Relaxed structures from a DFT study of these cases:
- a layer of atomic N on the Al-terminated RuAl(100) surface; 5.6 N atoms/nm²
- subsurface interstitial N under the Al-terminated RuAl(100) surface
- inward diffusion of N at the Al-terminated RuAl(100) surface
- outward diffusion of N at the Al-terminated RuAl(100) surface
- the transition state for diffusion of N into the Al-terminated RuAl(100) surface

They can include metastable forms, forms that only their symmetry keeps from distorting, and reference structures, such as a clean host or a free molecule. Many lattices were held, and may come from another functional. Learned potentials proposed many of the starting structures, and made any amorphous part.

A slab (40 Al, 4 N and 32 Ru atoms), relaxed in rev-vdW-DF2 with the first 24 atoms held:
76
Lattice="8.4615 0 0 0 8.4615 0 0 0 25.5" pbc="T T F"
Al 0 0 5.5
Al 4.231 0 5.5
Al 2.115 2.115 5.5
Al 6.346 2.115 5.5
Al 0 4.231 5.5
Al 4.231 4.231 5.5
Al 2.115 6.346 5.5
Al 6.346 6.346 5.5
Ru 2.115 0 6.996
Ru 6.346 0 6.996
Ru 0 2.115 6.996
Ru 4.231 2.115 6.996
Ru 2.115 4.231 6.996
Ru 6.346 4.231 6.996
Ru 0 6.346 6.996
Ru 4.231 6.346 6.996
Al 0 0 8.492
Al 4.231 0 8.492
Al 2.115 2.115 8.492
Al 6.346 2.115 8.492
Al 0 4.231 8.492
Al 4.231 4.231 8.492
Al 2.115 6.346 8.492
Al 6.346 6.346 8.492
Ru 2.113 0.002 9.984
Ru 6.347 0.001 9.991
Ru 0 2.116 9.995
Ru 4.231 2.115 9.992
Ru 2.115 4.23 9.992
Ru 6.348 4.228 9.984
Ru 0 6.346 9.992
Ru 4.231 6.346 9.985
Al 0.009 0.006 11.487
Al 4.231 0 11.48
Al 2.11 2.107 11.487
Al 6.351 2.125 11.487
Al 4.23 4.231 11.48
Al 8.452 4.226 11.487
Al 2.116 6.346 11.48
Al 6.346 6.347 11.48
Ru 6.352 0.007 12.974
Ru 0 2.116 13.024
Ru 4.23 2.116 12.981
Ru 2.109 4.225 12.974
Ru 6.336 4.242 12.974
Ru 0 6.347 12.981
Ru 4.231 6.347 12.968
Ru 2.126 8.452 12.974
Al 4.29 0.019 14.454
Al 6.334 2.081 14.468
Al 2.127 2.151 14.468
Al 0.035 4.244 14.468
Al 4.171 4.213 14.454
Al 2.097 6.288 14.454
Al 6.364 6.406 14.455
Al 8.426 8.45 14.468
Ru 2.112 0.003 15.78
Ru 6.349 4.229 15.78
Ru 4.23 6.347 15.955
Ru 6.389 0.045 16.12
Ru 0 2.116 16.054
Ru 4.23 2.116 16.062
Ru 2.071 4.188 16.12
Ru 0 6.347 16.062
Al 4.349 4.279 17.335
Al 6.298 6.228 17.335
Al 2.163 6.466 17.336
Al 4.111 8.414 17.335
Al 2.29 1.838 17.539
Al 6.171 2.394 17.539
Al 8.183 4.406 17.54
Al 0.277 8.287 17.539
N 7.443 1.098 17.671
N 1.018 3.134 17.671
N 6.276 4.301 18.093
N 2.184 8.393 18.093

A slab (40 Al, 4 N and 32 Ru atoms), relaxed in rev-vdW-DF2 with the first 24 atoms held:
76
Lattice="8.4615 0 0 0 8.4615 0 0 0 25.5" pbc="T T F"
Al 0 0 5.5
Al 4.231 0 5.5
Al 2.115 2.115 5.5
Al 6.346 2.115 5.5
Al 0 4.231 5.5
Al 4.231 4.231 5.5
Al 2.115 6.346 5.5
Al 6.346 6.346 5.5
Ru 2.115 0 6.996
Ru 6.346 0 6.996
Ru 0 2.115 6.996
Ru 4.231 2.115 6.996
Ru 2.115 4.231 6.996
Ru 6.346 4.231 6.996
Ru 0 6.346 6.996
Ru 4.231 6.346 6.996
Al 0 0 8.492
Al 4.231 0 8.492
Al 2.115 2.115 8.492
Al 6.346 2.115 8.492
Al 0 4.231 8.492
Al 4.231 4.231 8.492
Al 2.115 6.346 8.492
Al 6.346 6.346 8.492
Ru 2.116 0.001 9.991
Ru 6.348 0.003 9.988
Ru 0.001 2.113 9.992
Ru 4.228 2.113 9.982
Ru 2.115 4.232 9.991
Ru 6.345 4.233 9.988
Ru 0.002 6.344 9.982
Ru 4.23 6.343 9.992
Al 4.234 0 11.481
Al 2.124 2.111 11.486
Al 6.344 2.123 11.479
Al 4.224 4.22 11.484
Al 8.459 4.231 11.481
Al 2.107 6.342 11.485
Al 6.348 6.353 11.479
Al 0.007 8.451 11.484
Ru 6.354 0.01 12.978
Ru 0.003 2.11 12.971
Ru 4.239 2.108 12.971
Ru 2.103 4.219 12.997
Ru 6.338 4.241 12.977
Ru 4.227 6.341 12.97
Ru 8.454 6.339 12.971
Ru 2.127 8.449 12.997
Al 0.033 0.044 14.462
Al 2.075 2.091 14.467
Al 6.41 2.153 14.457
Al 8.439 4.175 14.466
Al 4.198 4.275 14.461
Al 2.155 6.321 14.467
Al 6.282 6.384 14.457
Al 4.253 8.405 14.466
Ru 4.233 2.106 15.769
Ru 8.459 6.337 15.769
Ru 6.382 0.06 16.019
Ru 6.311 4.29 16.019
Ru 0.039 2.135 16.135
Ru 2.076 4.206 16.067
Ru 4.191 6.365 16.135
Ru 2.155 8.437 16.067
Al 6.219 2.202 17.334
Al 4.239 4.06 17.349
Al 6.473 6.433 17.334
Al 8.454 8.291 17.35
Al 4.455 0.255 17.519
Al 2.39 2.008 17.485
Al 8.237 4.486 17.52
Al 1.84 6.239 17.486
N 1.058 3.219 17.733
N 3.172 7.45 17.733
N 4.281 2.158 18.093
N 8.411 6.389 18.093

A slab (40 Al, 4 N and 32 Ru atoms), relaxed in rev-vdW-DF2 with the first 24 atoms held:
76
Lattice="8.4615 0 0 0 8.4615 0 0 0 25.5" pbc="T T F"
Al 0 0 5.5
Al 4.231 0 5.5
Al 2.115 2.115 5.5
Al 6.346 2.115 5.5
Al 0 4.231 5.5
Al 4.231 4.231 5.5
Al 2.115 6.346 5.5
Al 6.346 6.346 5.5
Ru 2.115 0 6.996
Ru 6.346 0 6.996
Ru 0 2.115 6.996
Ru 4.231 2.115 6.996
Ru 2.115 4.231 6.996
Ru 6.346 4.231 6.996
Ru 0 6.346 6.996
Ru 4.231 6.346 6.996
Al 0 0 8.492
Al 4.231 0 8.492
Al 2.115 2.115 8.492
Al 6.346 2.115 8.492
Al 0 4.231 8.492
Al 4.231 4.231 8.492
Al 2.115 6.346 8.492
Al 6.346 6.346 8.492
Ru 2.115 0 9.99
Ru 6.346 0 9.983
Ru 0 2.115 9.99
Ru 4.229 2.114 9.991
Ru 2.115 4.231 9.983
Ru 6.346 4.231 9.991
Ru 0.001 6.348 9.991
Ru 4.23 6.346 9.99
Al 8.457 0.008 11.484
Al 2.108 2.12 11.484
Al 6.342 2.114 11.481
Al 0.001 4.235 11.481
Al 4.228 4.227 11.481
Al 2.123 6.343 11.484
Al 6.35 6.348 11.481
Al 4.234 8.455 11.484
Ru 2.115 0.001 12.973
Ru 6.346 0.001 12.969
Ru 4.214 2.1 12.984
Ru 8.455 2.122 12.989
Ru 2.115 4.231 12.969
Ru 6.346 4.231 12.978
Ru 4.236 6.341 12.988
Ru 0.016 6.363 12.984
Al 0.049 0.023 14.468
Al 2.092 2.066 14.468
Al 6.309 2.156 14.452
Al 4.271 4.195 14.452
Al 8.42 4.268 14.452
Al 6.382 6.306 14.452
Al 2.138 6.397 14.467
Al 4.18 8.439 14.467
Ru 6.346 0 15.78
Ru 2.115 4.231 15.78
Ru 4.216 2.102 16.047
Ru 8.394 2.183 16.013
Ru 4.298 6.28 16.013
Ru 0.013 6.361 16.046
Ru 6.345 4.232 16.074
Ru 2.115 0.001 16.171
Al 8.331 0.044 17.326
Al 2.072 2.246 17.327
Al 2.157 6.217 17.325
Al 4.361 8.42 17.326
Al 6.163 1.859 17.54
Al 3.972 4.05 17.541
Al 0.257 4.414 17.54
Al 6.528 6.605 17.541
N 7.389 3.188 17.666
N 5.303 5.274 17.667
N 6.345 0.001 18.097
N 2.114 4.235 18.097

A slab (40 Al, 4 N and 32 Ru atoms), relaxed in rev-vdW-DF2 with the first 24 atoms held:
76
Lattice="8.4615 0 0 0 8.4615 0 0 0 25.5" pbc="T T F"
Al 0 0 5.5
Al 4.231 0 5.5
Al 2.115 2.115 5.5
Al 6.346 2.115 5.5
Al 0 4.231 5.5
Al 4.231 4.231 5.5
Al 2.115 6.346 5.5
Al 6.346 6.346 5.5
Ru 2.115 0 6.996
Ru 6.346 0 6.996
Ru 0 2.115 6.996
Ru 4.231 2.115 6.996
Ru 2.115 4.231 6.996
Ru 6.346 4.231 6.996
Ru 0 6.346 6.996
Ru 4.231 6.346 6.996
Al 0 0 8.492
Al 4.231 0 8.492
Al 2.115 2.115 8.492
Al 6.346 2.115 8.492
Al 0 4.231 8.492
Al 4.231 4.231 8.492
Al 2.115 6.346 8.492
Al 6.346 6.346 8.492
Ru 2.113 0 9.99
Ru 6.342 0.006 9.981
Ru 0.002 2.115 9.991
Ru 4.233 2.115 9.986
Ru 2.116 4.227 9.982
Ru 6.345 4.232 9.992
Ru 0.002 6.345 9.988
Ru 4.231 6.345 9.987
Al 2.113 2.12 11.479
Al 6.351 2.114 11.479
Al 0.002 4.235 11.481
Al 4.227 4.231 11.478
Al 2.116 6.347 11.479
Al 6.355 6.352 11.479
Al 4.228 8.455 11.476
Al 8.453 8.46 11.482
Ru 0.003 2.12 12.984
Ru 4.226 2.106 12.962
Ru 2.113 4.24 12.968
Ru 6.35 4.24 12.973
Ru 4.234 6.345 12.972
Ru 0.01 6.352 12.995
Ru 2.107 8.459 12.972
Ru 6.339 8.457 12.967
Al 6.379 2.162 14.429
Al 4.273 4.247 14.439
Al 0.022 0.009 14.477
Al 2.09 2.068 14.454
Al 8.42 4.24 14.472
Al 6.365 6.312 14.475
Al 2.137 6.396 14.49
Al 4.162 8.41 14.463
Ru 6.314 0.038 15.795
Ru 4.253 2.107 15.792
Ru 2.121 4.206 15.787
Ru 8.45 2.143 16.071
Ru 6.35 4.196 16.137
Ru 0.005 6.337 16.068
Ru 4.283 6.29 16.07
Ru 2.085 0.039 16.174
Al 4.285 0.059 17.409
Al 2.177 6.202 17.357
Al 6.358 6.551 17.405
Al 8.272 8.446 17.376
Al 2.295 2.224 17.487
Al 4.084 4.098 17.474
Al 0.285 4.359 17.546
Al 6.078 1.871 17.696
N 7.402 3.122 17.671
N 4.207 2.117 18.056
N 2.16 4.208 18.064
N 6.345 8.448 18.076

A slab (40 Al, 4 N and 32 Ru atoms), relaxed in rev-vdW-DF2 with the first 24 atoms held:
76
Lattice="8.4615 0 0 0 8.4615 0 0 0 25.5" pbc="T T F"
Al 0 0 5.5
Al 4.231 0 5.5
Al 2.115 2.115 5.5
Al 6.346 2.115 5.5
Al 0 4.231 5.5
Al 4.231 4.231 5.5
Al 2.115 6.346 5.5
Al 6.346 6.346 5.5
Ru 2.115 0 6.996
Ru 6.346 0 6.996
Ru 0 2.115 6.996
Ru 4.231 2.115 6.996
Ru 2.115 4.231 6.996
Ru 6.346 4.231 6.996
Ru 0 6.346 6.996
Ru 4.231 6.346 6.996
Al 0 0 8.492
Al 4.231 0 8.492
Al 2.115 2.115 8.492
Al 6.346 2.115 8.492
Al 0 4.231 8.492
Al 4.231 4.231 8.492
Al 2.115 6.346 8.492
Al 6.346 6.346 8.492
Ru 2.115 0.001 9.994
Ru 6.343 0.002 9.98
Ru 0 2.113 9.99
Ru 4.232 2.112 9.989
Ru 2.116 4.231 9.979
Ru 6.345 4.232 9.994
Ru 0 6.347 9.99
Ru 4.232 6.347 9.989
Al 8.445 0.001 11.47
Al 2.115 2.125 11.482
Al 6.344 2.104 11.485
Al 0.011 4.229 11.461
Al 4.226 4.229 11.467
Al 2.119 6.342 11.481
Al 6.345 6.361 11.483
Al 4.236 8.459 11.482
Ru 2.108 0.004 12.981
Ru 0.001 2.076 12.991
Ru 4.222 2.103 12.99
Ru 2.155 4.234 12.966
Ru 6.317 4.235 12.965
Ru 0.002 6.388 12.987
Ru 4.23 6.355 12.989
Ru 6.337 8.461 12.997
Al 8.449 4.234 14.178
Al 0.053 0.007 14.527
Al 2.115 2.057 14.489
Al 6.331 2.162 14.472
Al 4.294 4.209 14.484
Al 6.352 6.292 14.477
Al 2.125 6.412 14.478
Al 4.151 8.459 14.515
Ru 6.355 0.005 15.81
Ru 2.111 4.233 15.823
N 0.016 4.25 16.018
Ru 4.246 6.29 16.042
Ru 4.242 2.13 16.074
Ru 8.397 2.172 16.138
Ru 8.455 6.324 16.15
Ru 6.399 4.18 16.217
Ru 2.044 0.016 16.261
Al 2.174 2.244 17.433
Al 4.041 4.214 17.435
Al 2.185 6.239 17.426
Al 6.296 6.532 17.445
Al 4.32 8.406 17.351
Al 8.258 8.443 17.467
Al 6.135 1.826 17.645
Al 0.228 4.385 17.909
N 7.396 3.082 17.973
N 2.126 4.163 18.135
N 6.324 8.404 18.127

A slab (40 Al, 4 N and 32 Ru atoms), relaxed in rev-vdW-DF2 with the first 24 atoms held:
76
Lattice="8.4615 0 0 0 8.4615 0 0 0 25.5" pbc="T T F"
Al 0 0 5.5
Al 4.231 0 5.5
Al 2.115 2.115 5.5
Al 6.346 2.115 5.5
Al 0 4.231 5.5
Al 4.231 4.231 5.5
Al 2.115 6.346 5.5
Al 6.346 6.346 5.5
Ru 2.115 0 6.996
Ru 6.346 0 6.996
Ru 0 2.115 6.996
Ru 4.231 2.115 6.996
Ru 2.115 4.231 6.996
Ru 6.346 4.231 6.996
Ru 0 6.346 6.996
Ru 4.231 6.346 6.996
Al 0 0 8.492
Al 4.231 0 8.492
Al 2.115 2.115 8.492
Al 6.346 2.115 8.492
Al 0 4.231 8.492
Al 4.231 4.231 8.492
Al 2.115 6.346 8.492
Al 6.346 6.346 8.492
Ru 2.113 0.002 10.004
Ru 6.348 0 9.972
Ru 0.001 2.114 9.995
Ru 4.228 2.115 9.993
Ru 2.116 4.229 9.972
Ru 6.346 4.231 10.019
Ru 0.001 6.349 9.993
Ru 4.231 6.346 9.992
Al 4.234 -0.001 11.485
Al 8.458 0.005 11.498
Al 2.111 2.119 11.498
Al 6.345 2.074 11.46
Al 0.041 4.232 11.46
Al 4.188 4.228 11.463
Al 2.116 6.343 11.485
Al 6.349 6.389 11.463
Ru 6.344 4.233 12.899
Ru 6.345 0.006 12.976
Ru 4.238 2.112 12.999
Ru 8.445 2.132 13.017
Ru 2.11 4.232 12.976
Ru 0.004 6.339 12.999
Ru 4.233 6.344 12.99
Ru 2.119 8.458 13.009
Al 0.049 0.005 14.518
Al 2.11 2.066 14.518
Al 6.342 2.083 14.489
Al 0.033 4.235 14.488
Al 4.178 4.209 14.466
Al 2.119 6.39 14.512
Al 6.368 6.4 14.465
Al 4.187 8.458 14.512
N 6.252 4.327 14.787
Ru 2.121 4.221 15.851
Ru 6.355 8.455 15.851
Ru 4.281 2.111 16.126
Ru 8.415 2.162 16.126
Ru 0.004 6.295 16.126
Ru 4.271 6.306 16.086
Ru 2.1 0.015 16.218
Ru 6.408 4.168 16.615
Al 2.166 2.253 17.409
Al 2.168 6.232 17.397
Al 4.345 8.408 17.397
Al 8.324 8.41 17.409
Al 4.024 4.219 17.53
Al 6.358 6.552 17.53
Al 6.228 1.791 17.701
Al 0.324 4.349 17.701
N 7.538 3.038 18.008
N 2.179 4.177 18.175
N 6.401 8.397 18.175

A slab (40 Al, 4 N and 32 Ru atoms), relaxed in rev-vdW-DF2 with the first 24 atoms held:
76
Lattice="8.4615 0 0 0 8.4615 0 0 0 25.5" pbc="T T F"
Al 0 0 5.5
Al 4.231 0 5.5
Al 2.115 2.115 5.5
Al 6.346 2.115 5.5
Al 0 4.231 5.5
Al 4.231 4.231 5.5
Al 2.115 6.346 5.5
Al 6.346 6.346 5.5
Ru 2.115 0 6.996
Ru 6.346 0 6.996
Ru 0 2.115 6.996
Ru 4.231 2.115 6.996
Ru 2.115 4.231 6.996
Ru 6.346 4.231 6.996
Ru 0 6.346 6.996
Ru 4.231 6.346 6.996
Al 0 0 8.492
Al 4.231 0 8.492
Al 2.115 2.115 8.492
Al 6.346 2.115 8.492
Al 0 4.231 8.492
Al 4.231 4.231 8.492
Al 2.115 6.346 8.492
Al 6.346 6.346 8.492
Ru 2.114 0.002 10.018
Ru 6.348 0.002 9.974
Ru 4.232 2.115 9.993
Ru 8.46 2.117 9.997
Ru 2.113 4.229 9.974
Ru 6.346 4.231 10.005
Ru 0 6.345 9.993
Ru 4.233 6.344 9.992
Al 8.424 0.004 11.466
Al 6.346 2.108 11.494
Al 2.111 2.153 11.466
Al 0.007 4.231 11.494
Al 4.224 4.226 11.489
Al 2.118 6.307 11.459
Al 6.351 6.353 11.489
Al 4.27 8.459 11.459
Ru 2.12 8.457 12.906
Ru 0.009 2.106 13.019
Ru 4.212 2.1 12.998
Ru 2.117 4.231 12.983
Ru 6.344 4.233 13.01
Ru 4.228 6.35 12.993
Ru 0.015 6.365 12.998
Ru 6.346 8.46 12.983
Al 8.446 0.014 14.503
Al 2.101 2.131 14.502
Al 6.326 2.156 14.503
Al 4.274 4.199 14.502
Al 8.421 4.251 14.503
Al 2.12 6.327 14.479
Al 6.378 6.303 14.502
Al 4.25 8.456 14.479
N 2.132 8.445 14.834
Ru 6.337 0.007 15.841
Ru 2.108 4.24 15.841
Ru 4.216 2.084 16.111
Ru 8.434 2.142 16.092
Ru 4.252 6.325 16.063
Ru 0.031 6.361 16.111
Ru 6.38 4.197 16.19
Ru 2.087 0.028 16.713
Al 4.093 4.213 17.4
Al 6.363 6.483 17.4
Al 2.154 2.362 17.549
Al 2.194 6.157 17.547
Al 4.42 8.383 17.547
Al 8.215 8.422 17.55
Al 6.169 1.865 17.582
Al 0.251 4.408 17.582
N 7.446 3.13 17.785
N 2.152 4.249 18.166
N 6.328 8.425 18.166

A slab (40 Al, 4 N and 32 Ru atoms), relaxed in rev-vdW-DF2 with the first 24 atoms held:
76
Lattice="8.4615 0 0 0 8.4615 0 0 0 25.5" pbc="T T F"
Al 0 0 5.5
Al 4.231 0 5.5
Al 2.115 2.115 5.5
Al 6.346 2.115 5.5
Al 0 4.231 5.5
Al 4.231 4.231 5.5
Al 2.115 6.346 5.5
Al 6.346 6.346 5.5
Ru 2.115 0 6.996
Ru 6.346 0 6.996
Ru 0 2.115 6.996
Ru 4.231 2.115 6.996
Ru 2.115 4.231 6.996
Ru 6.346 4.231 6.996
Ru 0 6.346 6.996
Ru 4.231 6.346 6.996
Al 0 0 8.492
Al 4.231 0 8.492
Al 2.115 2.115 8.492
Al 6.346 2.115 8.492
Al 0 4.231 8.492
Al 4.231 4.231 8.492
Al 2.115 6.346 8.492
Al 6.346 6.346 8.492
Ru 2.114 0.006 9.991
Ru 6.345 0.005 9.981
Ru 0.005 2.116 9.99
Ru 4.229 2.115 9.99
Ru 2.114 4.229 9.98
Ru 6.345 4.232 9.993
Ru 0.002 6.346 9.988
Ru 4.231 6.346 9.989
Al 8.456 0.006 11.481
Al 2.115 2.128 11.488
Al 6.347 2.114 11.466
Al 0.011 4.227 11.479
Al 4.22 4.226 11.479
Al 2.122 6.346 11.463
Al 6.348 6.358 11.459
Al 4.23 8.459 11.481
Ru 2.115 0.006 12.983
Ru 6.342 0.039 12.965
Ru 4.23 2.112 12.993
Ru 8.457 2.12 13.001
Ru 2.119 4.241 12.981
Ru 6.346 4.202 12.977
Ru 4.202 6.34 12.984
Ru 0.041 6.351 12.972
Al 6.362 6.352 14.178
Al 0.028 0.013 14.47
Al 4.19 0.006 14.472
Al 2.121 2.069 14.496
Al 6.333 2.136 14.505
Al 4.277 4.195 14.468
Al 8.432 4.233 14.454
Al 2.123 6.415 14.502
Ru 2.12 4.253 15.802
Ru 6.349 8.426 15.893
Ru 8.419 2.144 16.045
N 6.383 6.274 16.025
Ru 4.286 2.113 16.113
Ru 4.289 6.292 16.111
Ru 8.456 6.313 16.101
Ru 6.402 4.231 16.247
Ru 2.077 8.447 16.176
Al 2.138 2.267 17.338
Al 2.156 6.215 17.414
Al 4.211 8.437 17.353
Al 8.402 8.452 17.432
Al 4.034 4.186 17.473
Al 0.281 4.356 17.619
Al 6.197 1.76 17.665
N 7.46 3.061 17.734
Al 6.37 6.526 17.9
N 2.148 4.22 18.124
N 6.6 8.406 18.205

A slab (40 Al, 4 N and 32 Ru atoms), relaxed in rev-vdW-DF2 with the first 24 atoms held:
76
Lattice="8.4615 0 0 0 8.4615 0 0 0 25.5" pbc="T T F"
Al 0 0 5.5
Al 4.231 0 5.5
Al 2.115 2.115 5.5
Al 6.346 2.115 5.5
Al 0 4.231 5.5
Al 4.231 4.231 5.5
Al 2.115 6.346 5.5
Al 6.346 6.346 5.5
Ru 2.115 0 6.996
Ru 6.346 0 6.996
Ru 0 2.115 6.996
Ru 4.231 2.115 6.996
Ru 2.115 4.231 6.996
Ru 6.346 4.231 6.996
Ru 0 6.346 6.996
Ru 4.231 6.346 6.996
Al 0 0 8.492
Al 4.231 0 8.492
Al 2.115 2.115 8.492
Al 6.346 2.115 8.492
Al 0 4.231 8.492
Al 4.231 4.231 8.492
Al 2.115 6.346 8.492
Al 6.346 6.346 8.492
Ru 6.346 0.002 9.972
Ru 0.002 2.118 10.012
Ru 4.235 2.109 9.983
Ru 2.111 4.227 9.996
Ru 6.341 4.239 9.991
Ru 4.234 6.345 9.985
Ru 8.456 6.351 9.982
Ru 2.122 8.458 9.989
Al 2.147 2.097 11.472
Al 6.338 2.118 11.466
Al 4.218 4.22 11.468
Al 8.439 4.266 11.471
Al 2.109 6.335 11.464
Al 6.338 6.377 11.49
Al 4.257 8.448 11.489
Al 8.458 8.455 11.461
Ru 6.38 0.038 12.981
Ru 4.251 2.106 12.986
Ru 8.458 2.113 12.974
Ru 2.109 4.229 12.96
Ru 6.314 4.246 12.962
Ru 4.205 6.323 12.982
Ru 0.002 6.381 12.986
Ru 2.118 8.43 12.96
N 1.049 3.15 14.399
Al 2.327 1.832 14.544
Al 6.311 2.191 14.492
Al 4.293 4.204 14.497
Al 8.201 4.456 14.529
Al 6.324 6.341 14.477
Al 2.119 6.418 14.508
Al 4.213 8.412 14.482
Al 0.07 8.452 14.507
Ru 6.361 0.031 15.8
Ru 2.105 4.232 15.816
Ru 8.418 2.193 16.039
Ru 4.252 6.301 16.043
Ru 4.266 2.108 16.093
Ru 0.018 6.369 16.096
Ru 6.361 4.21 16.232
Ru 2.092 0.014 16.271
Al 8.293 0.007 17.407
Al 2.168 2.264 17.419
Al 4.071 4.211 17.421
Al 2.17 6.226 17.404
Al 6.361 6.528 17.404
Al 4.363 8.403 17.377
Al 6.179 1.843 17.609
Al 0.248 4.429 17.604
N 7.498 3.08 17.763
N 2.157 4.23 18.081
N 6.371 8.423 18.112

A slab (40 Al, 4 N and 32 Ru atoms), relaxed in rev-vdW-DF2 with the first 24 atoms held:
76
Lattice="8.4615 0 0 0 8.4615 0 0 0 25.5" pbc="T T F"
Al 0 0 5.5
Al 4.231 0 5.5
Al 2.115 2.115 5.5
Al 6.346 2.115 5.5
Al 0 4.231 5.5
Al 4.231 4.231 5.5
Al 2.115 6.346 5.5
Al 6.346 6.346 5.5
Ru 2.115 0 6.996
Ru 6.346 0 6.996
Ru 0 2.115 6.996
Ru 4.231 2.115 6.996
Ru 2.115 4.231 6.996
Ru 6.346 4.231 6.996
Ru 0 6.346 6.996
Ru 4.231 6.346 6.996
Al 0 0 8.492
Al 4.231 0 8.492
Al 2.115 2.115 8.492
Al 6.346 2.115 8.492
Al 0 4.231 8.492
Al 4.231 4.231 8.492
Al 2.115 6.346 8.492
Al 6.346 6.346 8.492
Ru 2.118 0.009 9.986
Ru 0.009 2.12 9.983
Ru 4.23 2.116 9.986
Ru 2.114 4.231 9.973
Ru 6.338 4.228 9.989
Ru 4.228 6.337 9.981
Ru 8.457 6.349 10.017
Ru 6.349 8.459 10
Al 0.026 0.042 11.47
Al 2.124 2.147 11.494
Al 6.359 2.111 11.461
Al 0 4.22 11.465
Al 4.202 4.216 11.489
Al 6.31 6.319 11.468
Al 2.124 6.352 11.459
Al 4.232 8.447 11.461
Ru 6.345 0 12.944
Ru 2.144 0.01 12.963
Ru 0.005 2.141 13.001
Ru 4.249 2.083 12.984
Ru 6.338 4.196 12.958
Ru 2.082 4.279 12.98
Ru 4.201 6.341 12.983
Ru 0.004 6.355 12.978
N 7.405 7.421 14.355
Al 2.156 2.113 14.482
Al 6.343 2.176 14.498
Al 4.249 4.165 14.475
Al 8.396 4.22 14.492
Al 6.167 6.059 14.517
Al 2.14 6.432 14.509
Al 4.16 8.447 14.506
Al 0.283 0.214 14.558
Ru 2.103 4.246 15.798
Ru 6.36 8.45 15.805
Ru 4.258 2.08 16.078
Ru 8.437 2.178 16.1
Ru 0.004 6.338 16.088
Ru 4.241 6.31 16.052
Ru 6.372 4.179 16.21
Ru 2.115 0.027 16.266
Al 2.159 2.3 17.397
Al 4.062 4.209 17.4
Al 2.152 6.223 17.401
Al 6.339 6.485 17.427
Al 4.363 8.397 17.399
Al 8.318 8.447 17.426
Al 6.191 1.853 17.586
Al 0.278 4.398 17.588
N 7.46 3.13 17.811
N 2.166 4.239 18.103
N 6.356 8.423 18.079

A slab (40 Al, 4 N and 32 Ru atoms), relaxed in rev-vdW-DF2 with the first 24 atoms held:
76
Lattice="8.4615 0 0 0 8.4615 0 0 0 25.5" pbc="T T F"
Al 0 0 5.5
Al 4.231 0 5.5
Al 2.115 2.115 5.5
Al 6.346 2.115 5.5
Al 0 4.231 5.5
Al 4.231 4.231 5.5
Al 2.115 6.346 5.5
Al 6.346 6.346 5.5
Ru 2.115 0 6.996
Ru 6.346 0 6.996
Ru 0 2.115 6.996
Ru 4.231 2.115 6.996
Ru 2.115 4.231 6.996
Ru 6.346 4.231 6.996
Ru 0 6.346 6.996
Ru 4.231 6.346 6.996
Al 0 0 8.492
Al 4.231 0 8.492
Al 2.115 2.115 8.492
Al 6.346 2.115 8.492
Al 0 4.231 8.492
Al 4.231 4.231 8.492
Al 2.115 6.346 8.492
Al 6.346 6.346 8.492
Ru 2.146 0.002 9.997
Ru 6.311 0.002 9.973
Ru 0.003 2.147 9.992
Ru 4.232 2.122 10.008
Ru 2.123 4.231 9.993
Ru 6.337 4.232 10.018
Ru 0.003 6.312 9.99
Ru 4.232 6.337 10.004
Al 8.446 0 11.204
Al 2.129 2.148 11.509
Al 6.338 2.117 11.504
Al 0.013 4.227 11.511
Al 2.136 6.322 11.502
Al 6.336 6.349 11.501
Al 4.241 8.455 11.508
Al 4.214 4.228 11.55
Ru 2.103 0.003 13.019
Ru 6.346 0 13.039
N 8.448 0.001 13.04
Ru 4.233 2.073 13.042
Ru 2.082 4.241 13.046
Ru 6.375 4.234 13.02
Ru 0.01 6.352 13.044
Ru 4.236 6.378 13.039
Ru 0.005 2.114 13.061
Al 4.301 4.205 14.515
Al 2.137 2.068 14.568
Al 6.332 2.185 14.561
Al 8.403 4.243 14.566
Al 6.369 6.277 14.556
Al 2.147 6.409 14.571
Al 4.146 8.451 14.576
Al 0.113 0.014 14.878
Ru 2.121 4.232 15.839
Ru 6.332 0.004 15.864
Ru 4.247 2.101 16.125
Ru 4.281 6.302 16.09
Ru 8.444 2.165 16.166
Ru 6.381 4.202 16.248
Ru 0.019 6.322 16.162
Ru 2.118 0.022 16.372
Al 2.17 2.302 17.47
Al 4.077 4.209 17.453
Al 2.193 6.205 17.452
Al 6.365 6.507 17.466
Al 4.375 8.398 17.466
Al 8.279 8.419 17.535
Al 6.185 1.846 17.629
Al 0.299 4.385 17.655
N 7.444 3.142 17.829
N 2.189 4.228 18.169
N 6.348 8.417 18.178
